Relaxed structures from a DFT study of a Ge dangling bond (backed by two Ge and one Si) near the interface of SiO2 on relaxed Si0.25Ge0.75(001)

They can include metastable forms and reference structures, such as a clean host or a free molecule. Learned potentials proposed many of the starting structures, and made any amorphous part.

A reaction's end (Ge70H5O72Si66, charge +1), relaxed in r2SCAN:
213
Lattice="11.2212 0 0 0 11.2212 0 0.0683 0.5976 30.4881" pbc="T T T"
O 10.558 5.553 0.093
O 11.142 0.338 0.313
O 3.567 11.125 0.439
Ge 6.696 1.202 0.529
Ge 1.669 7.407 0.475
O 5.374 9.299 0.465
Si 4.81 4.823 0.699
Si 6.695 6.381 0.713
Si 0.97 1.494 0.84
Si 10.086 10.399 0.82
Si 9.629 4.483 0.902
Si 5.901 8.366 1.724
Si 2.76 0.377 1.837
Ge 5.669 2.953 1.942
Ge 2.93 5.814 1.867
Ge 0.107 8.665 1.948
Ge 8.358 0.198 2.049
Ge 11.05 3.042 2.126
Ge 8.312 5.753 2.323
Ge 4.179 1.607 3.334
Ge 1.463 4.415 3.333
Ge 4.314 7.268 3.286
Ge 7.056 9.822 3.325
Ge 1.589 10.026 3.322
Ge 9.871 7.274 3.411
Ge 9.718 1.601 3.539
Ge 7.017 4.201 3.599
Si 2.922 8.621 4.747
Ge 5.594 11.31 4.692
Ge 0.044 0.136 4.757
Si 2.833 3.012 4.757
Ge 5.572 5.749 4.801
Ge 0.038 5.793 4.777
Si 8.488 8.614 4.822
Si 8.438 2.946 4.999
Ge 1.443 1.601 6.137
Ge 1.479 7.226 6.127
Ge 7.07 7.173 6.145
Ge 6.999 1.49 6.197
Si 4.178 4.365 6.179
Si 9.865 4.387 6.204
Si 4.235 9.975 6.157
Si 9.86 9.979 6.175
Ge 2.85 0.159 7.547
Ge 5.638 8.596 7.541
Ge 0.031 2.986 7.571
Ge 5.589 2.961 7.557
Ge 2.821 5.773 7.567
Ge 8.463 5.767 7.581
Ge 0.033 8.595 7.563
Ge 8.465 11.344 7.583
Ge 4.206 1.578 9.015
Ge 9.843 1.575 8.993
Ge 7.052 4.334 8.985
Ge 1.439 4.361 9.008
Ge 4.226 7.197 8.976
Ge 9.835 7.197 9.008
Ge 1.455 9.975 9.001
Ge 7.054 9.953 9.002
Si 2.844 2.994 10.399
Si 8.469 2.967 10.381
Ge 11.215 5.739 10.405
Ge 5.61 5.752 10.376
Si 2.857 8.585 10.39
Si 8.435 8.587 10.393
Ge 0.024 11.374 10.415
Ge 5.638 11.376 10.406
Si 9.806 9.96 11.74
Ge 1.462 1.609 11.796
Ge 7.083 1.597 11.79
Si 9.818 4.326 11.776
Si 4.212 4.366 11.767
Ge 1.452 7.155 11.758
Ge 7.029 7.18 11.766
Si 4.237 9.96 11.757
Ge 8.42 5.721 13.138
Ge 11.178 8.54 13.087
Ge 2.903 11.384 13.149
Ge 11.239 3.004 13.213
Ge 5.654 3.052 13.158
Ge 2.825 5.713 13.204
Ge 5.586 8.568 13.186
Ge 8.482 11.361 13.184
Ge 1.388 9.954 14.414
Ge 9.829 7.083 14.549
Ge 4.336 1.605 14.575
Ge 9.84 1.597 14.63
Ge 4.141 7.183 14.634
Ge 7.082 9.914 14.578
Ge 1.444 4.338 14.723
Ge 6.997 4.461 14.677
Si 8.502 8.516 15.932
Si 2.662 8.59 15.911
Ge 0.077 11.341 15.948
Si 2.878 2.869 16.043
Si 8.426 3.02 15.976
Ge 5.751 11.362 15.992
Ge 11.235 5.81 16.129
Ge 5.567 5.916 16.142
Ge 3.766 10.364 17.027
Si 2.034 0.854 17.117
Si 10.308 9.501 17.099
Si 0.833 7.827 17.244
Si 7.215 1.548 17.322
Si 4.27 4.291 17.377
Si 7.06 7.377 17.442
Ge 9.898 4.201 17.485
H 10.917 3.157 17.968
O 8.43 0.895 18.254
O 7.734 6.27 18.421
Si 5.552 2.658 18.531
O 3.324 5.077 18.516
O 6.487 8.539 18.475
H 3.966 10.008 18.497
O 9.885 9.919 18.643
O 1.856 0.804 18.781
O 1.021 7.698 18.896
O 4.373 1.591 18.964
Si 8.882 5.485 19.241
Si 9.007 11.078 19.349
Si 2.937 1.579 19.705
O 0.909 5.209 19.653
Si 2.4 4.619 19.767
O 9.951 6.586 19.799
O 2.299 3.037 19.863
O 6.206 3.17 19.927
Si 0.334 6.692 19.96
Si 6.658 9.169 19.958
O 7.701 10.396 20.033
O 9.971 0.613 20.436
O 8.159 4.803 20.539
O 5.216 9.698 20.513
Si 6.705 4.25 20.994
O 7.168 8.034 21.023
O 5.599 5.43 21.065
O 3.194 0.979 21.172
O 2.994 5.117 21.179
O 3.971 7.512 21.275
O 0.704 7.147 21.466
Si 4.232 5.979 21.708
Si 4.422 8.991 21.743
Si 10.551 11.446 21.902
O 10.043 9.929 22.125
O 3.133 9.827 22.229
O 0.937 11.432 22.164
O 6.811 3.47 22.402
Si 2.544 11.337 22.352
Si 6.944 8.01 22.627
O 5.53 8.774 22.939
O 9.892 1.207 23.002
Si 0.532 6.897 23.043
O 6.931 6.488 23.166
O 4.23 5.846 23.328
O 11.102 5.458 23.388
O 8.127 8.729 23.429
Si 9.672 9.13 23.464
O 10.715 7.945 23.675
O 3.046 0.677 23.797
O 1.945 7.065 23.807
Si 6.576 3.039 23.93
O 5.209 2.198 24.148
Si 9.341 1.948 24.317
O 9.867 3.448 24.305
O 7.729 1.995 24.366
Si 3.222 6.362 24.482
Si 10.18 4.976 24.623
Si 7.22 5.916 24.653
O 6.599 4.419 24.804
O 8.821 5.833 24.825
O 9.807 10.058 24.751
Si 3.995 1.425 24.861
O 2.79 5.105 25.387
O 3.97 7.449 25.428
O 9.853 1.224 25.685
O 3.122 2.518 25.652
O 6.573 6.985 25.715
O 11.002 5.087 26.005
Si 10.274 10.923 25.975
O 4.511 11.572 26.016
O 0.69 10.845 26.155
Si 3.222 3.939 26.4
Si 5.234 7.577 26.423
O 5.263 9.162 26.891
O 4.685 4.199 27.03
O 9.63 10.308 27.329
Si 4.61 10.58 27.263
Si 10.749 5.051 27.589
O 2.89 10.251 27.625
Si 1.364 11.097 27.584
O 2.243 3.902 27.663
O 5.013 6.715 27.773
O 1.523 1.414 27.882
O 9.246 5.549 27.937
O 10.997 3.533 28.163
Si 5.256 5.157 28.199
O 6.816 4.757 28.314
O 0.583 6.092 28.262
Si 1.256 2.925 28.448
H 2.808 9.599 28.357
Si 10.265 9.749 28.707
O 0.618 10.259 28.721
O 5.055 11.181 28.682
O 10.347 8.157 28.85
Si 8.085 5.42 29.058
Si 0.172 7.066 29.498
O 4.529 4.959 29.627
H 7.411 2.305 29.731
O 7.555 6.829 29.713
O 9.467 10.408 29.929
O 1.608 2.882 30.006
O 8.669 4.462 30.246
H 2.735 9.005 30.327
Si 5.124 11.368 30.355

A reaction's end (Ge70H5O72Si66, charge +1), relaxed in r2SCAN:
213
Lattice="11.2212 0 0 0 11.2212 0 0.0683 0.5976 30.4881" pbc="T T T"
O 10.572 5.592 0.104
O 11.155 0.309 0.341
O 3.571 11.135 0.426
Ge 6.68 1.174 0.493
O 5.328 9.291 0.464
Si 4.828 4.802 0.687
Si 6.693 6.388 0.703
Ge 1.425 7.184 0.669
Si 0.978 1.49 0.804
Si 10.075 10.391 0.81
Si 9.631 4.494 0.895
Si 5.897 8.376 1.71
Si 2.772 0.391 1.813
Ge 5.681 2.929 1.928
Ge 2.982 5.763 1.938
Ge 8.345 0.198 2.027
Ge 0.046 8.693 2.04
Ge 11.051 3.034 2.099
Ge 8.303 5.75 2.318
Ge 4.181 1.604 3.331
Ge 4.332 7.289 3.307
Ge 7.053 9.827 3.319
Ge 1.614 10.043 3.33
Ge 1.433 4.388 3.367
Ge 9.715 1.597 3.519
Ge 9.834 7.248 3.469
Ge 7.015 4.189 3.591
Ge 5.594 11.309 4.694
Ge 0.041 0.14 4.752
Si 2.84 2.997 4.77
Ge 5.579 5.738 4.805
Ge 0.033 5.786 4.81
Si 2.923 8.624 4.762
Si 8.463 8.623 4.843
Si 8.441 2.938 4.992
Ge 1.439 1.595 6.146
Ge 1.482 7.227 6.142
Ge 7.001 1.488 6.197
Si 4.178 4.363 6.185
Si 9.857 4.373 6.22
Ge 7.061 7.168 6.161
Si 4.239 9.978 6.167
Si 9.86 9.982 6.179
Ge 2.851 0.157 7.557
Ge 0.031 2.981 7.584
Ge 5.593 2.959 7.561
Ge 2.825 5.771 7.577
Ge 8.461 5.764 7.591
Ge 0.03 8.598 7.571
Ge 5.634 8.595 7.556
Ge 8.467 11.346 7.589
Ge 4.209 1.578 9.021
Ge 9.844 1.571 9.005
Ge 7.051 4.331 8.994
Ge 1.441 4.359 9.016
Ge 4.226 7.194 8.989
Ge 9.836 7.196 9.014
Ge 1.455 9.974 9.01
Ge 7.058 9.953 9.008
Si 2.847 2.994 10.407
Si 8.471 2.967 10.389
Ge 11.217 5.738 10.413
Ge 5.613 5.75 10.386
Si 2.858 8.584 10.398
Si 8.438 8.587 10.401
Ge 0.027 11.374 10.425
Ge 5.642 11.376 10.412
Si 9.809 9.959 11.749
Ge 1.466 1.61 11.805
Ge 7.086 1.598 11.798
Si 9.821 4.324 11.784
Si 4.215 4.365 11.775
Ge 1.453 7.155 11.765
Ge 7.033 7.179 11.774
Si 4.24 9.96 11.762
Ge 8.423 5.72 13.147
Ge 11.182 8.54 13.094
Ge 11.243 3.005 13.223
Ge 5.659 3.052 13.167
Ge 2.828 5.713 13.21
Ge 5.589 8.569 13.191
Ge 2.909 11.385 13.156
Ge 8.487 11.364 13.19
Ge 1.393 9.957 14.421
Ge 4.342 1.605 14.583
Ge 9.844 1.599 14.641
Ge 9.836 7.08 14.555
Ge 4.144 7.183 14.638
Ge 7.086 9.916 14.581
Ge 1.45 4.338 14.733
Ge 7 4.461 14.688
Si 8.508 8.52 15.928
Si 2.668 8.594 15.915
Si 8.432 3.022 15.989
Ge 0.085 11.343 15.956
Ge 5.758 11.363 15.998
Si 2.887 2.869 16.051
Ge 11.243 5.812 16.137
Ge 5.566 5.918 16.148
Ge 3.773 10.366 17.033
Si 2.043 0.856 17.128
Si 10.311 9.501 17.102
Si 7.219 1.548 17.334
Si 0.841 7.832 17.251
Si 4.271 4.295 17.391
Si 7.063 7.385 17.434
Ge 9.908 4.205 17.495
H 10.93 3.159 17.969
O 8.433 0.89 18.26
O 7.744 6.271 18.395
Si 5.558 2.663 18.548
O 3.307 5.081 18.51
O 6.496 8.547 18.462
H 3.977 10.008 18.501
O 9.885 9.915 18.641
O 1.865 0.801 18.787
O 1.036 7.712 18.899
O 4.371 1.609 18.982
Si 8.892 5.507 19.236
Si 9.013 11.074 19.36
Si 2.932 1.588 19.722
O 0.901 5.231 19.666
O 2.277 3.043 19.85
Si 2.388 4.626 19.77
O 9.954 6.621 19.774
O 6.247 3.168 19.925
Si 0.336 6.719 19.971
Si 6.659 9.164 19.955
O 7.706 10.389 20.035
O 9.988 0.606 20.435
O 8.17 4.835 20.532
O 5.215 9.692 20.498
Si 6.724 4.265 20.992
O 5.594 5.423 21.038
O 7.161 8.016 21.005
O 3.188 0.995 21.187
O 2.994 5.114 21.176
O 3.976 7.505 21.27
O 0.681 7.189 21.474
Si 4.236 5.972 21.706
Si 4.424 8.987 21.735
Si 10.561 11.454 21.913
O 10.042 9.943 22.142
O 3.129 9.821 22.202
O 0.946 11.439 22.182
O 6.855 3.502 22.399
Si 2.556 11.335 22.371
Si 6.943 7.992 22.613
O 5.54 8.777 22.923
O 9.891 1.23 22.987
Si 0.522 6.929 23.055
O 6.902 6.473 23.155
O 4.241 5.826 23.32
O 11.041 5.507 23.361
O 8.151 8.673 23.399
Si 9.67 9.151 23.487
O 10.77 8.017 23.727
O 3.092 0.639 23.809
O 1.949 7.013 23.796
Si 6.574 3.05 23.916
O 5.183 2.251 24.069
Si 9.322 1.962 24.302
O 9.807 3.479 24.254
O 7.71 1.984 24.352
Si 3.219 6.306 24.481
Si 10.133 4.997 24.593
Si 7.189 5.925 24.655
O 6.598 4.417 24.812
O 8.793 5.868 24.832
O 9.69 10.104 24.761
Si 4.075 1.384 24.859
O 2.787 5.013 25.338
O 3.939 7.382 25.448
O 9.862 1.268 25.67
O 3.17 2.426 25.695
O 6.54 6.984 25.714
O 4.758 11.585 25.941
O 10.971 5.068 25.973
Si 10.255 10.954 25.966
O 0.646 10.795 26.102
Si 3.208 3.873 26.387
Si 5.203 7.59 26.433
O 5.242 9.157 26.868
O 4.648 4.187 27.051
Si 4.531 10.583 27.202
O 9.607 10.369 27.337
O 2.924 10.413 27.392
Si 1.447 11.022 27.492
O 2.179 3.849 27.614
Si 10.717 5.026 27.551
O 1.348 1.363 27.844
O 5.014 6.713 27.789
O 9.228 5.563 27.926
O 10.938 3.529 28.16
Si 5.23 5.157 28.194
O 0.559 6.071 28.225
O 6.791 4.745 28.339
Si 1.189 2.863 28.392
O 5.055 11.165 28.647
Si 10.305 9.773 28.66
O 0.665 10.192 28.66
O 10.31 8.162 28.791
Si 8.068 5.422 29.042
Si 0.106 7.063 29.406
O 4.505 4.959 29.634
H 7.431 2.318 29.734
O 7.555 6.832 29.714
H 2.509 9.245 29.924
O 9.511 10.373 29.926
O 1.574 2.859 29.956
O 8.684 4.481 30.234
Si 5.103 11.347 30.279
H 3.08 9.028 30.385

A reaction's end (Ge70H5O72Si66, charge +1), relaxed in HSE06:
213
Lattice="11.2212 0 0 0 11.2212 0 0.0683 0.5976 30.4881" pbc="T T T"
O 10.557 5.588 0.106
H 2.977 10.123 0.169
O 11.171 0.301 0.373
O 3.486 10.922 0.423
Ge 6.672 1.23 0.524
Ge 1.633 7.414 0.503
O 5.407 9.297 0.464
Si 4.789 4.851 0.704
Si 6.693 6.376 0.732
Si 0.967 1.502 0.807
Si 10.083 10.38 0.82
Si 9.634 4.506 0.892
Si 5.909 8.36 1.736
Ge 5.651 2.978 1.94
Ge 2.913 5.832 1.882
Ge 8.345 0.195 2.03
Si 2.68 0.405 1.972
Ge 0.07 8.647 1.975
Ge 11.058 3.056 2.106
Ge 8.315 5.749 2.337
Ge 1.465 4.415 3.337
Ge 4.305 7.277 3.292
Ge 7.063 9.82 3.33
Ge 4.214 1.612 3.357
Ge 9.858 7.266 3.446
Ge 1.534 9.999 3.378
Ge 9.709 1.613 3.513
Ge 7.015 4.199 3.607
Ge 5.608 11.293 4.709
Ge 0.011 0.155 4.777
Si 2.824 3.009 4.764
Ge 0.038 5.783 4.791
Ge 5.568 5.754 4.8
Si 2.925 8.62 4.768
Si 8.481 8.614 4.842
Si 8.44 2.943 4.999
Ge 1.437 1.602 6.148
Ge 1.477 7.222 6.139
Ge 7.004 1.49 6.205
Si 4.178 4.364 6.178
Si 9.862 4.384 6.211
Ge 7.062 7.172 6.156
Si 4.231 9.978 6.172
Si 9.849 9.979 6.192
Ge 2.847 0.162 7.557
Ge 0.028 2.99 7.582
Ge 5.591 2.964 7.56
Ge 2.823 5.769 7.574
Ge 8.462 5.768 7.586
Ge 0.031 8.598 7.571
Ge 5.634 8.596 7.552
Ge 8.463 11.345 7.6
Ge 4.206 1.584 9.021
Ge 9.844 1.577 9.004
Ge 7.053 4.336 8.991
Ge 1.439 4.363 9.017
Ge 4.225 7.196 8.985
Ge 9.833 7.199 9.014
Ge 1.456 9.976 9.01
Ge 7.051 9.953 9.013
Si 2.845 2.998 10.408
Si 8.471 2.972 10.387
Ge 11.216 5.744 10.412
Ge 5.614 5.755 10.383
Si 2.859 8.586 10.396
Si 8.435 8.589 10.402
Ge 0.028 11.378 10.424
Ge 5.638 11.38 10.412
Si 9.808 9.962 11.743
Ge 1.466 1.613 11.806
Ge 7.085 1.603 11.793
Si 9.82 4.33 11.78
Si 4.215 4.37 11.77
Ge 1.454 7.16 11.763
Ge 7.031 7.183 11.776
Si 4.238 9.962 11.759
Ge 8.424 5.723 13.146
Ge 11.181 8.546 13.09
Ge 11.242 3.013 13.219
Ge 5.658 3.058 13.161
Ge 2.83 5.718 13.206
Ge 5.586 8.575 13.192
Ge 2.91 11.386 13.155
Ge 8.487 11.368 13.183
Ge 1.393 9.959 14.419
Ge 4.343 1.609 14.578
Ge 9.842 1.603 14.634
Ge 9.835 7.09 14.552
Ge 4.139 7.191 14.64
Ge 7.088 9.923 14.577
Ge 1.449 4.347 14.727
Ge 7 4.462 14.684
Si 8.51 8.53 15.925
Si 2.66 8.599 15.919
Ge 0.088 11.351 15.944
Si 2.887 2.875 16.036
Si 8.432 3.022 15.984
Ge 5.76 11.372 15.993
Ge 11.24 5.821 16.13
Ge 5.571 5.921 16.14
Ge 3.772 10.377 17.023
Si 2.046 0.868 17.113
Si 10.313 9.517 17.097
Si 7.218 1.558 17.337
Si 0.831 7.838 17.254
Si 4.269 4.295 17.374
Si 7.07 7.386 17.425
Ge 9.917 4.202 17.482
H 10.938 3.155 17.953
O 8.417 0.909 18.281
O 7.767 6.272 18.369
Si 5.546 2.668 18.534
O 3.308 5.078 18.491
O 6.5 8.539 18.458
H 3.976 10.019 18.493
O 9.89 9.95 18.629
O 1.86 0.823 18.769
O 4.362 1.607 18.949
O 1.015 7.708 18.901
Si 8.894 5.495 19.221
Si 9.01 11.087 19.365
O 0.909 5.226 19.648
Si 2.933 1.594 19.705
O 2.293 3.051 19.849
Si 2.398 4.631 19.755
O 9.953 6.595 19.783
O 6.203 3.178 19.921
Si 6.662 9.16 19.947
Si 0.332 6.703 19.971
O 7.713 10.378 20.027
O 9.975 0.615 20.452
O 8.155 4.813 20.497
O 5.218 9.692 20.482
Si 6.712 4.261 20.981
O 7.154 8.016 20.999
O 5.599 5.429 21.056
O 3.198 0.999 21.166
O 3.003 5.132 21.152
O 3.984 7.518 21.274
O 0.675 7.151 21.479
Si 4.236 5.984 21.703
Si 4.432 9.001 21.727
Si 10.573 11.473 21.921
O 3.143 9.84 22.195
O 10.073 9.961 22.158
O 0.961 11.464 22.167
O 6.864 3.494 22.381
Si 2.567 11.352 22.356
Si 6.944 8.007 22.605
O 5.548 8.799 22.912
O 9.92 1.246 23.008
Si 0.514 6.911 23.062
O 6.909 6.496 23.162
O 4.221 5.835 23.314
O 11.041 5.493 23.393
O 8.153 8.7 23.37
Si 9.675 9.152 23.481
O 10.754 8.001 23.71
O 3.1 0.661 23.794
O 1.934 7.011 23.81
Si 6.588 3.053 23.899
O 5.212 2.231 24.055
O 7.736 2.012 24.345
Si 9.345 1.961 24.329
O 9.87 3.462 24.34
Si 3.212 6.311 24.483
Si 10.147 4.996 24.64
Si 7.188 5.926 24.652
Si 4.089 1.392 24.845
O 6.583 4.423 24.785
O 8.786 5.841 24.841
O 9.686 10.074 24.773
O 2.803 5.02 25.349
O 3.94 7.385 25.443
O 9.835 1.23 25.691
O 3.208 2.445 25.686
O 6.538 6.982 25.711
O 4.754 11.581 25.93
O 10.973 5.125 26.018
Si 10.241 10.921 25.979
O 0.634 10.779 26.103
Si 3.23 3.882 26.395
Si 5.203 7.587 26.426
O 5.232 9.157 26.857
O 4.662 4.198 27.07
Si 4.519 10.577 27.18
O 9.599 10.326 27.344
O 2.92 10.441 27.402
Si 1.433 11.032 27.484
O 2.204 3.845 27.62
Si 10.738 5.07 27.599
O 1.343 1.38 27.806
O 5.021 6.722 27.785
O 9.238 5.573 27.965
O 10.967 3.562 28.188
Si 5.241 5.173 28.209
O 0.579 6.101 28.277
Si 1.202 2.867 28.387
O 6.799 4.759 28.353
O 5.062 11.152 28.637
Si 10.309 9.772 28.678
O 0.652 10.238 28.667
O 10.341 8.175 28.854
Si 8.073 5.43 29.068
Si 0.158 7.09 29.484
O 4.518 4.986 29.646
H 7.35 2.313 29.7
O 7.544 6.83 29.743
O 1.613 2.803 29.948
O 9.508 10.407 29.924
Si 5.209 11.317 30.247
O 8.663 4.476 30.261
H 2.712 9.042 30.428

A reaction's end (Ge70H5O72Si66, charge +1), relaxed in HSE06:
213
Lattice="11.2212 0 0 0 11.2212 0 0.0683 0.5976 30.4881" pbc="T T T"
O 10.571 5.6 0.12
O 11.16 0.294 0.353
O 3.584 11.114 0.436
Ge 6.686 1.161 0.488
O 5.332 9.274 0.463
Si 4.84 4.802 0.699
Si 6.702 6.379 0.721
Ge 1.426 7.171 0.677
Si 0.983 1.478 0.793
Si 10.082 10.377 0.815
Si 9.634 4.493 0.901
Si 5.902 8.369 1.712
Si 2.777 0.385 1.809
Ge 5.689 2.918 1.926
Ge 2.992 5.755 1.949
Ge 8.349 0.19 2.025
Ge 11.063 3.029 2.094
Ge 0.051 8.687 2.053
Ge 8.311 5.744 2.333
Ge 4.184 1.6 3.329
Ge 4.338 7.289 3.309
Ge 7.06 9.818 3.32
Ge 1.623 10.042 3.331
Ge 1.443 4.378 3.368
Ge 9.722 1.592 3.514
Ge 9.843 7.245 3.476
Ge 7.019 4.176 3.591
Ge 0.047 0.136 4.748
Ge 5.598 11.302 4.687
Si 2.846 2.992 4.771
Ge 5.585 5.732 4.8
Ge 0.041 5.778 4.81
Si 2.931 8.623 4.763
Si 8.47 8.617 4.847
Si 8.449 2.93 4.991
Ge 1.445 1.587 6.144
Ge 1.49 7.223 6.139
Ge 7.006 1.48 6.192
Si 4.184 4.359 6.181
Si 9.864 4.366 6.216
Ge 7.067 7.161 6.159
Si 4.247 9.974 6.165
Si 9.867 9.978 6.175
Ge 2.858 0.152 7.553
Ge 0.038 2.975 7.579
Ge 5.6 2.954 7.555
Ge 2.833 5.766 7.573
Ge 8.469 5.758 7.587
Ge 0.036 8.594 7.566
Ge 5.641 8.59 7.551
Ge 8.475 11.341 7.584
Ge 4.215 1.575 9.017
Ge 9.85 1.568 9
Ge 7.058 4.326 8.989
Ge 1.448 4.354 9.011
Ge 4.232 7.191 8.985
Ge 9.842 7.192 9.01
Ge 7.066 9.947 9.003
Ge 1.463 9.969 9.006
Si 2.854 2.99 10.402
Si 8.478 2.963 10.383
Ge 5.62 5.747 10.379
Ge 11.225 5.735 10.406
Si 2.865 8.58 10.394
Si 8.445 8.582 10.396
Ge 0.035 11.37 10.419
Ge 5.649 11.371 10.405
Si 9.816 9.954 11.739
Ge 1.473 1.606 11.8
Ge 7.093 1.594 11.789
Si 9.827 4.322 11.775
Si 4.222 4.362 11.767
Ge 1.462 7.151 11.759
Ge 7.039 7.176 11.77
Si 4.247 9.956 11.754
Ge 8.431 5.715 13.139
Ge 11.189 8.538 13.086
Ge 2.919 11.38 13.149
Ge 5.666 3.05 13.156
Ge 11.249 3.005 13.214
Ge 2.837 5.71 13.202
Ge 5.594 8.567 13.186
Ge 8.495 11.359 13.179
Ge 1.402 9.952 14.412
Ge 9.842 7.081 14.546
Ge 4.35 1.601 14.573
Ge 9.849 1.597 14.63
Ge 4.148 7.183 14.636
Ge 7.095 9.915 14.571
Ge 1.456 4.339 14.723
Ge 7.008 4.455 14.679
Si 8.516 8.519 15.919
Si 2.669 8.593 15.913
Ge 0.096 11.344 15.938
Si 2.895 2.868 16.032
Si 8.44 3.016 15.981
Ge 5.767 11.364 15.987
Ge 11.247 5.812 16.125
Ge 5.578 5.913 16.136
Ge 3.779 10.37 17.02
Si 2.054 0.861 17.109
Si 10.32 9.507 17.086
Si 0.838 7.831 17.245
Si 7.223 1.55 17.33
Si 4.277 4.288 17.372
Si 7.078 7.376 17.423
Ge 9.924 4.195 17.48
H 10.946 3.148 17.951
O 8.426 0.9 18.271
O 7.774 6.263 18.368
Si 5.554 2.66 18.532
O 3.315 5.071 18.489
O 6.508 8.529 18.456
H 3.984 10.013 18.489
O 9.893 9.936 18.618
O 1.867 0.818 18.765
O 1.021 7.705 18.892
O 4.368 1.604 18.952
Si 8.902 5.489 19.221
Si 9.017 11.076 19.354
O 0.917 5.225 19.647
Si 2.937 1.59 19.703
O 2.297 3.047 19.847
Si 2.404 4.627 19.753
O 9.961 6.591 19.781
O 6.219 3.167 19.916
Si 6.669 9.154 19.943
Si 0.339 6.704 19.965
O 7.719 10.373 20.02
O 9.988 0.599 20.438
O 8.165 4.807 20.499
O 5.224 9.685 20.476
Si 6.722 4.25 20.98
O 7.164 8.016 21.001
O 3.01 5.128 21.15
O 5.606 5.415 21.054
O 3.197 0.995 21.165
O 4 7.509 21.276
O 0.685 7.163 21.47
Si 4.246 5.974 21.703
Si 4.44 8.997 21.723
Si 10.577 11.458 21.911
O 3.146 9.831 22.185
O 10.071 9.949 22.154
O 0.963 11.45 22.168
O 6.871 3.482 22.38
Si 2.57 11.342 22.354
Si 6.948 8.008 22.607
O 5.556 8.807 22.91
O 9.913 1.232 22.988
Si 0.522 6.916 23.051
O 6.897 6.495 23.16
O 4.226 5.822 23.313
O 11.042 5.497 23.364
O 8.16 8.687 23.38
Si 9.68 9.148 23.484
O 10.765 8.001 23.712
O 3.107 0.646 23.792
O 1.941 7.006 23.803
Si 6.59 3.041 23.898
O 5.215 2.219 24.054
O 7.738 1.999 24.346
Si 9.347 1.956 24.306
O 9.857 3.462 24.284
Si 3.216 6.305 24.48
Si 10.14 4.992 24.599
Si 7.184 5.919 24.645
Si 4.094 1.377 24.846
O 6.586 4.414 24.781
O 8.784 5.839 24.816
O 9.695 10.074 24.774
O 2.8 5.016 25.347
O 3.946 7.379 25.44
O 9.863 1.242 25.669
O 3.206 2.436 25.674
O 6.541 6.969 25.714
O 4.754 11.574 25.937
O 10.962 5.101 25.981
Si 10.257 10.932 25.97
O 0.646 10.77 26.103
Si 3.223 3.87 26.386
Si 5.207 7.584 26.426
O 5.245 9.15 26.859
O 4.65 4.188 27.07
Si 4.533 10.573 27.198
O 9.613 10.357 27.346
O 2.928 10.401 27.389
Si 1.451 11.006 27.485
O 2.183 3.826 27.599
Si 10.716 5.021 27.555
O 1.35 1.347 27.824
O 5.017 6.714 27.784
O 9.232 5.555 27.944
O 10.941 3.515 28.132
Si 5.234 5.164 28.205
O 0.563 6.048 28.247
Si 1.187 2.845 28.371
O 6.792 4.749 28.355
O 5.054 11.148 28.646
Si 10.317 9.761 28.661
O 0.674 10.183 28.659
O 10.329 8.152 28.784
Si 8.071 5.42 29.057
Si 0.108 7.051 29.414
O 4.511 4.981 29.644
H 7.432 2.31 29.727
O 7.558 6.825 29.732
O 1.561 2.837 29.935
O 9.528 10.352 29.931
H 2.472 9.207 29.963
O 8.688 4.479 30.245
Si 5.108 11.328 30.278
H 3.048 9.003 30.431
